Relaxed structures from a DFT study of these cases:
- SiH2Cl2 adsorbed on Si0.5Ge0.5(100)-(2×1), with one Cl on each dimer atom
- the reaction Cl* + SiH2Cl2 → H* + SiHCl3 on Si0.5Ge0.5(100)-(2×1), with one Cl on each dimer atom
- the reaction SiH2Cl2 → SiH2Cl* + Cl* (opening one of the surface's Si-Ge bonds) on Si0.5Ge0.5(100)-(2×1), with one Cl on each dimer atom

They can include metastable forms and reference structures, such as a clean host or a free molecule. Learned potentials proposed many of the starting structures, and made any amorphous part.

A slab (Cl10Ge28H18Si29), relaxed in r2SCAN+rVV10 with the first 32 atoms held:
85
Lattice="11.0667 0 0 0 11.0667 0 0 0 30" pbc="T T F"
H 3.596 0.844 6.008
H 9.13 0.837 6.006
H 4.704 1.918 6.013
H 10.255 1.961 6.027
H 0.814 3.578 6.035
H 6.37 3.603 6.013
H 1.926 4.693 6.019
H 7.489 4.716 6.039
H 9.122 6.337 6.039
H 3.593 6.368 6
H 4.722 7.494 6.027
H 10.248 7.492 6.04
H 0.82 9.111 6.042
H 6.348 9.117 6.04
H 1.931 10.231 6.012
H 7.464 10.232 6.009
Ge 2.767 0 6.954
Ge 8.3 0 6.954
Si 0 2.767 6.954
Ge 5.533 2.767 6.954
Ge 2.767 5.533 6.954
Si 8.3 5.533 6.954
Si 0 8.3 6.954
Si 5.533 8.3 6.954
Si 1.383 1.383 8.337
Ge 6.917 1.383 8.337
Si 4.15 4.15 8.337
Ge 9.683 4.15 8.337
Si 1.383 6.917 8.337
Si 6.917 6.917 8.337
Ge 4.15 9.683 8.337
Ge 9.683 9.683 8.337
Si 2.726 2.804 9.668
Si 0.048 5.513 9.696
Ge 5.537 5.532 9.718
Ge 2.754 8.279 9.734
Si 8.258 8.303 9.681
Si 5.546 11.048 9.71
Ge 0 0.044 9.756
Ge 8.33 2.743 9.78
Ge 4.115 1.384 10.988
Ge 9.661 6.898 10.983
Si 1.367 4.126 11.12
Si 6.936 4.163 11.064
Si 1.399 9.699 11.055
Si 9.713 1.4 11.216
Ge 4.164 6.922 11.21
Ge 6.904 9.666 11.157
Ge 5.536 2.774 12.374
Si 8.283 5.543 12.369
Ge 11.054 8.321 12.362
Si 2.767 11.053 12.368
Si 0.034 2.767 12.562
Ge 2.73 5.491 12.592
Si 5.538 8.308 12.629
Ge 8.335 11.062 12.616
Si 1.433 1.292 13.815
Si 6.974 6.847 13.842
Si 4.1 9.769 13.842
Ge 6.833 1.418 13.936
Ge 4.221 4.101 13.941
Ge 9.655 4.232 13.856
Ge 1.295 6.964 13.915
Si 9.773 9.628 13.892
Si 5.011 0.442 15.131
Ge 3.259 2.182 15.109
Ge 7.77 3.33 15.135
Si 6.043 5.103 15.126
Si 10.551 6.037 15.147
Ge 8.815 7.78 15.087
Ge 2.247 8.879 15.091
Si 0.48 10.606 15.077
Cl 11.044 0.056 16.992
Cl 5.553 5.68 17.027
Cl 5.503 10.934 17.036
Cl 2.592 2.7 17.106
Cl 11.018 5.549 17.075
Cl 8.266 8.317 17.107
Cl 2.749 8.392 17.137
Cl 8.348 2.847 17.16
H 5.498 2.825 18.106
Si 5.127 2.63 19.514
H 4.249 1.47 19.734
Cl 4.165 4.31 20.171
Cl 6.847 2.351 20.581

A slab (Cl10Ge28H18Si29), relaxed in r2SCAN+rVV10 with the first 32 atoms held:
85
Lattice="11.0667 0 0 0 11.0667 0 0 0 30" pbc="T T F"
H 3.596 0.844 6.008
H 9.13 0.837 6.006
H 4.704 1.918 6.013
H 10.255 1.961 6.027
H 0.814 3.578 6.035
H 6.37 3.603 6.013
H 1.926 4.693 6.019
H 7.489 4.716 6.039
H 9.122 6.337 6.039
H 3.593 6.368 6
H 4.722 7.494 6.027
H 10.248 7.492 6.04
H 0.82 9.111 6.042
H 6.348 9.117 6.04
H 1.931 10.231 6.012
H 7.464 10.232 6.009
Ge 2.767 0 6.954
Ge 8.3 0 6.954
Si 0 2.767 6.954
Ge 5.533 2.767 6.954
Ge 2.767 5.533 6.954
Si 8.3 5.533 6.954
Si 0 8.3 6.954
Si 5.533 8.3 6.954
Si 1.383 1.383 8.337
Ge 6.917 1.383 8.337
Si 4.15 4.15 8.337
Ge 9.683 4.15 8.337
Si 1.383 6.917 8.337
Si 6.917 6.917 8.337
Ge 4.15 9.683 8.337
Ge 9.683 9.683 8.337
Si 2.724 2.806 9.667
Si 0.047 5.515 9.697
Ge 5.535 5.533 9.716
Ge 2.752 8.281 9.736
Si 8.26 8.301 9.682
Si 5.547 11.047 9.709
Ge 0.002 0.042 9.757
Ge 8.331 2.742 9.779
Ge 4.116 1.384 10.982
Ge 9.661 6.898 10.989
Si 1.366 4.127 11.121
Si 6.936 4.162 11.057
Si 1.399 9.7 11.062
Si 9.715 1.399 11.216
Ge 4.162 6.923 11.209
Ge 6.906 9.664 11.157
Ge 5.537 2.774 12.365
Si 8.277 5.539 12.369
Ge 11.054 8.321 12.374
Si 2.772 11.059 12.369
Si 0.034 2.766 12.563
Ge 2.727 5.493 12.593
Si 5.537 8.306 12.628
Ge 8.339 11.059 12.616
Si 1.437 1.297 13.817
Si 6.969 6.843 13.843
Si 4.104 9.772 13.84
Ge 6.832 1.415 13.923
Ge 4.219 4.098 13.931
Ge 9.65 4.228 13.855
Ge 1.294 6.963 13.929
Si 9.773 9.628 13.904
Si 5.015 0.447 15.127
Ge 3.27 2.183 15.111
Ge 7.76 3.324 15.13
Si 6.038 5.093 15.123
Si 10.543 6.029 15.149
Ge 8.804 7.779 15.093
Ge 2.253 8.885 15.092
Si 0.48 10.618 15.082
Cl 11.044 0.142 16.977
Cl 5.556 5.611 17.041
Cl 5.501 11.016 17.049
Cl 2.725 2.685 17.14
Cl 11.004 5.464 17.064
Cl 8.183 8.314 17.094
Cl 2.864 8.392 17.114
Cl 8.264 2.842 17.174
H 10.999 8.409 18.127
Si 0.305 8.165 19.526
H 1.28 7.073 19.685
Cl 1.112 9.878 20.292
Cl 9.677 7.673 20.554

A slab (Cl10Ge28H18Si29), relaxed in r2SCAN+rVV10 with the first 32 atoms held:
85
Lattice="11.0667 0 0 0 11.0667 0 0 0 30" pbc="T T F"
H 3.596 0.844 6.008
H 9.13 0.837 6.006
H 4.704 1.918 6.013
H 10.255 1.961 6.027
H 0.814 3.578 6.035
H 6.37 3.603 6.013
H 1.926 4.693 6.019
H 7.489 4.716 6.039
H 9.122 6.337 6.039
H 3.593 6.368 6
H 4.722 7.494 6.027
H 10.248 7.492 6.04
H 0.82 9.111 6.042
H 6.348 9.117 6.04
H 1.931 10.231 6.012
H 7.464 10.232 6.009
Ge 2.767 0 6.954
Ge 8.3 0 6.954
Si 0 2.767 6.954
Ge 5.533 2.767 6.954
Ge 2.767 5.533 6.954
Si 8.3 5.533 6.954
Si 0 8.3 6.954
Si 5.533 8.3 6.954
Si 1.383 1.383 8.337
Ge 6.917 1.383 8.337
Si 4.15 4.15 8.337
Ge 9.683 4.15 8.337
Si 1.383 6.917 8.337
Si 6.917 6.917 8.337
Ge 4.15 9.683 8.337
Ge 9.683 9.683 8.337
Si 2.725 2.804 9.668
Si 0.047 5.514 9.696
Ge 5.537 5.533 9.718
Ge 2.753 8.28 9.734
Si 8.258 8.302 9.682
Si 5.546 11.048 9.709
Ge 0.001 0.044 9.757
Ge 8.33 2.743 9.779
Ge 4.114 1.382 10.987
Ge 9.661 6.897 10.986
Si 1.365 4.126 11.12
Si 6.938 4.163 11.062
Si 1.4 9.7 11.057
Si 9.712 1.4 11.216
Ge 4.164 6.924 11.208
Ge 6.904 9.666 11.157
Ge 5.537 2.773 12.368
Si 8.283 5.54 12.373
Ge 11.054 8.321 12.364
Si 2.77 11.052 12.373
Si 0.032 2.767 12.563
Ge 2.727 5.493 12.587
Si 5.537 8.309 12.63
Ge 8.336 11.062 12.615
Si 1.432 1.293 13.814
Si 6.972 6.848 13.842
Ge 6.832 1.417 13.931
Ge 4.219 4.103 13.929
Ge 9.654 4.229 13.865
Ge 1.294 6.964 13.917
Si 9.773 9.628 13.893
Si 4.104 9.769 13.851
Si 5.01 0.451 15.132
Ge 3.263 2.185 15.096
Ge 7.757 3.33 15.134
Si 6.036 5.102 15.118
Ge 8.814 7.779 15.088
Ge 2.247 8.878 15.095
Si 0.481 10.608 15.077
Si 10.552 6.036 15.15
Cl 11.042 0.068 16.991
Cl 5.542 5.649 17.023
Cl 2.652 2.689 17.111
Cl 11.029 5.546 17.077
Cl 8.252 8.322 17.105
Cl 2.752 8.388 17.141
Cl 5.479 11.024 17.061
Cl 8.272 2.856 17.18
Cl 2.989 5.422 19.616
Cl 5.415 3.104 19.712
H 2.629 2.645 20.258
Si 3.631 3.696 20.504
H 3.827 3.965 21.939

A slab (Cl10Ge28H18Si29), relaxed in r2SCAN+rVV10 with the first 32 atoms held:
85
Lattice="11.0667 0 0 0 11.0667 0 0 0 30" pbc="T T F"
H 3.596 0.844 6.008
H 9.13 0.837 6.006
H 4.704 1.918 6.013
H 10.255 1.961 6.027
H 0.814 3.578 6.035
H 6.37 3.603 6.013
H 1.926 4.693 6.019
H 7.489 4.716 6.039
H 9.122 6.337 6.039
H 3.593 6.368 6
H 4.722 7.494 6.027
H 10.248 7.492 6.04
H 0.82 9.111 6.042
H 6.348 9.117 6.04
H 1.931 10.231 6.012
H 7.464 10.232 6.009
Ge 2.767 0 6.954
Ge 8.3 0 6.954
Si 0 2.767 6.954
Ge 5.533 2.767 6.954
Ge 2.767 5.533 6.954
Si 8.3 5.533 6.954
Si 0 8.3 6.954
Si 5.533 8.3 6.954
Si 1.383 1.383 8.337
Ge 6.917 1.383 8.337
Si 4.15 4.15 8.337
Ge 9.683 4.15 8.337
Si 1.383 6.917 8.337
Si 6.917 6.917 8.337
Ge 4.15 9.683 8.337
Ge 9.683 9.683 8.337
Si 2.725 2.806 9.667
Si 0.047 5.514 9.697
Ge 5.535 5.533 9.716
Ge 2.752 8.281 9.736
Si 8.259 8.301 9.682
Si 5.547 11.047 9.709
Ge 0.002 0.043 9.757
Ge 8.332 2.741 9.779
Ge 4.115 1.384 10.983
Ge 9.661 6.898 10.988
Si 1.366 4.128 11.12
Si 6.936 4.161 11.057
Si 1.399 9.7 11.062
Si 9.715 1.399 11.216
Ge 4.162 6.923 11.209
Ge 6.906 9.665 11.157
Ge 5.537 2.773 12.366
Si 8.278 5.538 12.369
Ge 11.053 8.32 12.372
Si 2.772 11.058 12.371
Si 0.034 2.766 12.563
Ge 2.727 5.493 12.592
Si 5.538 8.307 12.629
Ge 8.339 11.059 12.616
Si 1.437 1.298 13.818
Si 6.97 6.842 13.841
Si 4.105 9.772 13.843
Ge 6.833 1.416 13.925
Ge 4.219 4.098 13.93
Ge 9.65 4.228 13.856
Ge 1.296 6.967 13.926
Si 9.774 9.628 13.903
Si 5.015 0.448 15.128
Ge 3.27 2.183 15.11
Ge 7.76 3.325 15.132
Si 6.037 5.093 15.122
Si 10.55 6.027 15.149
Ge 8.808 7.775 15.09
Ge 2.254 8.885 15.097
Si 0.483 10.617 15.08
Cl 11.039 0.13 16.977
Cl 5.548 5.615 17.039
Cl 2.724 2.686 17.14
Cl 11.026 5.457 17.058
Cl 8.155 8.321 17.085
Cl 2.818 8.396 17.126
Cl 5.497 11.016 17.05
Cl 8.266 2.845 17.177
H 11.044 8.4 18.12
Si 10.709 8.218 19.538
H 9.851 7.048 19.792
Cl 9.739 9.893 20.195
Cl 1.387 7.978 20.572

A slab (Cl10Ge28H18Si29), relaxed in r2SCAN+rVV10 with the first 32 atoms held:
85
Lattice="11.0667 0 0 0 11.0667 0 0 0 30" pbc="T T F"
H 3.596 0.844 6.008
H 9.13 0.837 6.006
H 4.704 1.918 6.013
H 10.255 1.961 6.027
H 0.814 3.578 6.035
H 6.37 3.603 6.013
H 1.926 4.693 6.019
H 7.489 4.716 6.039
H 9.122 6.337 6.039
H 3.593 6.368 6
H 4.722 7.494 6.027
H 10.248 7.492 6.04
H 0.82 9.111 6.042
H 6.348 9.117 6.04
H 1.931 10.231 6.012
H 7.464 10.232 6.009
Ge 2.767 0 6.954
Ge 8.3 0 6.954
Si 0 2.767 6.954
Ge 5.533 2.767 6.954
Ge 2.767 5.533 6.954
Si 8.3 5.533 6.954
Si 0 8.3 6.954
Si 5.533 8.3 6.954
Si 1.383 1.383 8.337
Ge 6.917 1.383 8.337
Si 4.15 4.15 8.337
Ge 9.683 4.15 8.337
Si 1.383 6.917 8.337
Si 6.917 6.917 8.337
Ge 4.15 9.683 8.337
Ge 9.683 9.683 8.337
Si 2.724 2.807 9.668
Si 0.046 5.514 9.698
Ge 5.535 5.533 9.717
Ge 2.751 8.28 9.737
Si 8.261 8.301 9.683
Si 5.546 11.048 9.709
Ge 0.002 0.042 9.758
Ge 8.33 2.741 9.779
Ge 4.114 1.384 10.985
Ge 9.66 6.899 10.991
Si 1.365 4.128 11.121
Si 6.936 4.161 11.059
Si 1.398 9.7 11.064
Si 9.715 1.4 11.216
Ge 4.162 6.923 11.209
Ge 6.906 9.664 11.156
Ge 5.537 2.774 12.368
Si 8.278 5.538 12.373
Ge 11.053 8.32 12.376
Si 2.771 11.059 12.374
Si 0.034 2.766 12.564
Ge 2.728 5.493 12.595
Si 5.537 8.307 12.629
Ge 8.339 11.059 12.617
Si 1.436 1.299 13.823
Si 6.968 6.843 13.846
Si 4.105 9.771 13.847
Ge 6.833 1.415 13.927
Ge 4.219 4.099 13.935
Ge 9.649 4.226 13.861
Ge 1.297 6.966 13.933
Si 9.776 9.629 13.907
Si 5.016 0.448 15.133
Ge 3.27 2.184 15.117
Ge 7.761 3.321 15.138
Si 6.037 5.092 15.129
Ge 8.806 7.778 15.096
Ge 2.254 8.885 15.102
Si 0.482 10.618 15.089
Si 10.548 6.027 15.153
Cl 11.041 0.127 16.987
Cl 5.554 5.61 17.048
Cl 11.019 5.457 17.064
Cl 8.155 8.326 17.093
Cl 2.817 8.4 17.132
Cl 5.497 11.015 17.057
Cl 2.729 2.686 17.15
Cl 8.267 2.838 17.182
H 11.052 8.396 18.139
Si 10.674 8.218 19.546
H 9.783 7.068 19.774
Cl 9.729 9.913 20.187
Cl 1.32 7.926 20.619

A slab (Cl10Ge28H18Si29), relaxed in r2SCAN+rVV10 with the first 32 atoms held:
85
Lattice="11.0667 0 0 0 11.0667 0 0 0 30" pbc="T T F"
H 3.596 0.844 6.008
H 9.13 0.837 6.006
H 4.704 1.918 6.013
H 10.255 1.961 6.027
H 0.814 3.578 6.035
H 6.37 3.603 6.013
H 1.926 4.693 6.019
H 7.489 4.716 6.039
H 9.122 6.337 6.039
H 3.593 6.368 6
H 4.722 7.494 6.027
H 10.248 7.492 6.04
H 0.82 9.111 6.042
H 6.348 9.117 6.04
H 1.931 10.231 6.012
H 7.464 10.232 6.009
Ge 2.767 0 6.954
Ge 8.3 0 6.954
Si 0 2.767 6.954
Ge 5.533 2.767 6.954
Ge 2.767 5.533 6.954
Si 8.3 5.533 6.954
Si 0 8.3 6.954
Si 5.533 8.3 6.954
Si 1.383 1.383 8.337
Ge 6.917 1.383 8.337
Si 4.15 4.15 8.337
Ge 9.683 4.15 8.337
Si 1.383 6.917 8.337
Si 6.917 6.917 8.337
Ge 4.15 9.683 8.337
Ge 9.683 9.683 8.337
Si 2.725 2.806 9.668
Si 0.047 5.513 9.697
Ge 5.537 5.532 9.718
Ge 2.753 8.278 9.735
Si 8.26 8.302 9.681
Si 5.545 11.048 9.709
Ge 0 0.044 9.756
Ge 8.329 2.743 9.779
Ge 4.114 1.384 10.986
Ge 9.66 6.899 10.984
Si 1.367 4.127 11.12
Si 6.937 4.162 11.064
Si 1.397 9.698 11.056
Si 9.713 1.401 11.215
Ge 4.164 6.923 11.209
Ge 6.905 9.665 11.156
Ge 5.537 2.774 12.372
Si 8.283 5.543 12.371
Ge 11.053 8.32 12.365
Si 2.767 11.054 12.369
Si 0.034 2.767 12.563
Ge 2.73 5.491 12.591
Si 5.538 8.307 12.629
Ge 8.336 11.061 12.616
Si 1.432 1.293 13.817
Si 6.973 6.847 13.845
Si 4.101 9.77 13.842
Ge 6.834 1.417 13.933
Ge 4.222 4.101 13.939
Ge 9.654 4.23 13.858
Ge 1.295 6.964 13.918
Si 9.775 9.628 13.894
Si 5.01 0.444 15.13
Ge 3.261 2.184 15.109
Ge 7.771 3.326 15.137
Si 6.044 5.098 15.127
Si 10.549 6.036 15.148
Ge 8.814 7.782 15.091
Ge 2.247 8.88 15.092
Si 0.479 10.608 15.081
Cl 11.046 0.055 16.998
Cl 5.553 5.657 17.032
Cl 5.504 10.934 17.034
Cl 2.601 2.708 17.108
Cl 11.012 5.549 17.077
Cl 8.265 8.313 17.115
Cl 2.75 8.399 17.137
Cl 8.345 2.838 17.162
H 5.495 2.78 18.145
Si 5.166 2.592 19.562
H 4.173 1.533 19.803
Cl 4.425 4.354 20.288
Cl 6.888 2.095 20.543

A slab (Cl7Ge28H17Si28), relaxed in r2SCAN+rVV10 with the first 32 atoms held:
80
Lattice="11.0667 0 0 0 11.0667 0 0 0 30" pbc="T T F"
H 3.596 0.844 6.008
H 9.13 0.837 6.006
H 4.704 1.918 6.013
H 10.255 1.961 6.027
H 0.814 3.578 6.035
H 6.37 3.603 6.013
H 1.926 4.693 6.019
H 7.489 4.716 6.039
H 9.122 6.337 6.039
H 3.593 6.368 6
H 4.722 7.494 6.027
H 10.248 7.492 6.04
H 0.82 9.111 6.042
H 6.348 9.117 6.04
H 1.931 10.231 6.012
H 7.464 10.232 6.009
Ge 2.767 0 6.954
Ge 8.3 0 6.954
Si 0 2.767 6.954
Ge 5.533 2.767 6.954
Ge 2.767 5.533 6.954
Si 8.3 5.533 6.954
Si 0 8.3 6.954
Si 5.533 8.3 6.954
Si 1.383 1.383 8.337
Ge 6.917 1.383 8.337
Si 4.15 4.15 8.337
Ge 9.683 4.15 8.337
Si 1.383 6.917 8.337
Si 6.917 6.917 8.337
Ge 4.15 9.683 8.337
Ge 9.683 9.683 8.337
Si 2.725 2.805 9.666
Si 0.046 5.515 9.698
Ge 5.537 5.534 9.716
Ge 2.753 8.277 9.737
Si 8.258 8.302 9.682
Si 5.547 11.048 9.708
Ge 0 0.043 9.756
Ge 8.332 2.743 9.782
Ge 4.116 1.384 10.982
Ge 9.659 6.9 10.989
Si 1.366 4.127 11.118
Si 6.936 4.165 11.061
Si 1.399 9.701 11.055
Si 9.715 1.398 11.219
Ge 4.165 6.92 11.213
Ge 6.904 9.665 11.156
Ge 5.533 2.779 12.364
Si 8.278 5.543 12.374
Ge 11.051 8.328 12.367
Si 2.769 11.056 12.364
Si 0.042 2.762 12.564
Ge 2.733 5.483 12.593
Si 5.538 8.31 12.632
Ge 8.333 11.06 12.617
Si 1.461 1.304 13.819
Si 4.101 9.776 13.841
Ge 6.82 1.416 13.921
Ge 4.204 4.07 13.943
Ge 9.654 4.224 13.854
Si 6.966 6.846 13.852
Ge 1.297 6.964 13.909
Si 9.77 9.631 13.905
Si 4.987 0.468 15.123
Ge 7.757 3.324 15.122
Si 6.027 5.086 15.113
Si 10.554 6.03 15.136
Ge 8.816 7.773 15.094
Ge 2.247 8.88 15.082
Si 0.492 10.619 15.064
Ge 3.244 2.186 15.167
H 2.829 2.526 16.599
Cl 0.045 0.12 16.987
Cl 5.539 5.602 17.038
Cl 5.518 10.978 17.028
Cl 11.038 5.513 17.06
Cl 8.28 8.3 17.124
Cl 2.751 8.398 17.133
Cl 8.267 2.847 17.171
